Relaxed crystal structures

NaNb2S4 (P3m1), relaxed in r2SCAN+rVV10:
{"group": "P3m1", "cell": {"a": 3.383, "c": 13.584}, "sites": [["Na", "1a", 0, 0, 0], ["Nb", "1a", 0, 0, 0.2643], ["Nb", "1b", "1/3", "2/3", 0.7384], ["S", "1c", "2/3", "1/3", 0.1481], ["S", "1c", "2/3", "1/3", 0.3748], ["S", "1c", "2/3", "1/3", 0.6278], ["S", "1c", "2/3", "1/3", 0.8543]]}

Pd2GeS4 (P4/nmm), relaxed in r2SCAN+rVV10:
{"group": "P4/nmm", "origin": 1, "cell": {"a": 8.585, "c": 4.155}, "sites": [["Ge", "2a", 0, 0, 0], ["Pd", "4d", 0.25, 0.25, 0], ["S", "8i", 0, 0.2271, 0.2472]]}

Pd2SiS4 (P4/nmm), relaxed in r2SCAN+rVV10:
{"group": "P4/nmm", "origin": 1, "cell": {"a": 8.42, "c": 4.383}, "sites": [["Si", "2a", 0, 0, 0], ["Pd", "4d", 0.25, 0.25, 0], ["S", "8i", 0, 0.2177, 0.2411]]}

Pd2SeS4 (Cmcm), relaxed in r2SCAN+rVV10:
{"group": "Cmcm", "cell": {"a": 3.492, "b": 7.505, "c": 20.905}, "sites": [["Se", "4c", 0, 0.0346, 0.25], ["Pd", "8f", 0, 0.4654, 0.1031], ["S", "8f", 0, 0.8513, 0.1662], ["S", "8f", 0, 0.0835, 0.0401]]}

Au2SiS4 (P2/c), relaxed in r2SCAN+rVV10:
{"group": "P2/c", "cell": {"a": 7.165, "b": 4.394, "c": 12.521, "beta": 120.98}, "sites": [["Au", "2a", 0, 0, 0], ["Au", "2d", 0.5, 0, 0], ["Si", "2e", 0, -0.0647, 0.25], ["S", "4g", 0.1925, 0.2975, 0.9293], ["S", "4g", 0.7787, 0.8511, 0.7882]]}

HgAu2S4 (P-1), relaxed in r2SCAN+rVV10:
{"group": "P-1", "cell": {"a": 8.676, "b": 6.725, "c": 4.41, "alpha": 39.95, "beta": 100.13, "gamma": 89.09}, "sites": [["Au", "1a", 0, 0, 0], ["Au", "1c", 0, 0.5, 0], ["Hg", "1e", 0.5, 0.5, 0], ["S", "2i", 0.1934, 0.1139, 0.2612], ["S", "2i", 0.3345, 0.3332, 0.7716]]}

Au2SiS4 (C2/m), relaxed in r2SCAN+rVV10:
{"group": "C2/m", "cell": {"a": 10.416, "b": 12.514, "c": 6.165, "beta": 125.74}, "sites": [["Au", "2a", 0, 0, 0], ["Au", "2b", 0, 0.5, 0], ["Au", "4h", 0, 0.1323, 0.5], ["Si", "4g", 0, 0.2572, 0], ["S", "8j", 0.1405, 0.1383, 0.317], ["S", "8j", 0.8807, 0.362, 0.0888]]}

Ni2SiS4 (P4/nmm), relaxed in r2SCAN+rVV10:
{"group": "P4/nmm", "origin": 1, "cell": {"a": 8.063, "c": 4.34}, "sites": [["Si", "2a", 0, 0, 0], ["Ni", "4d", 0.25, 0.25, 0], ["S", "8i", 0, 0.2275, 0.2312]]}

Pt2SiS4 (P4/nmm), relaxed in r2SCAN+rVV10:
{"group": "P4/nmm", "origin": 1, "cell": {"a": 8.381, "c": 4.436}, "sites": [["Si", "2a", 0, 0, 0], ["Pt", "4d", 0.25, 0.25, 0], ["S", "8i", 0, 0.2183, 0.2392]]}

Pt2SeS4 (Cmcm), relaxed in r2SCAN+rVV10:
{"group": "Cmcm", "cell": {"a": 3.504, "b": 7.628, "c": 20.952}, "sites": [["Se", "4c", 0, 0.0759, 0.25], ["Pt", "8f", 0, 0.4903, 0.1028], ["S", "8f", 0, 0.8918, 0.1667], ["S", "8f", 0, 0.0906, 0.0389]]}

Au2SiS4 (I222), relaxed in r2SCAN+rVV10:
{"group": "I222", "cell": {"a": 6.269, "b": 12.59, "c": 8.394}, "sites": [["Si", "2a", 0, 0, 0], ["Si", "2d", 0, 0.5, 0], ["Au", "4g", 0, 0.2515, 0], ["Au", "4h", 0.5, 0.1153, 0], ["S", "8k", 0.1809, 0.1126, 0.1401], ["S", "8k", 0.1912, 0.388, 0.1246]]}

Au2SiS4 (P2/m), relaxed in r2SCAN+rVV10:
{"group": "P2/m", "cell": {"a": 4.516, "b": 12.509, "c": 6.108, "beta": 95.18}, "sites": [["Au", "1a", 0, 0, 0], ["Au", "1b", 0, 0.5, 0], ["Au", "2k", 0, 0.1339, 0.5], ["Si", "2i", 0, 0.261, 0], ["S", "4o", 0.266, 0.1387, 0.1951], ["S", "4o", 0.8116, 0.3623, 0.2172]]}
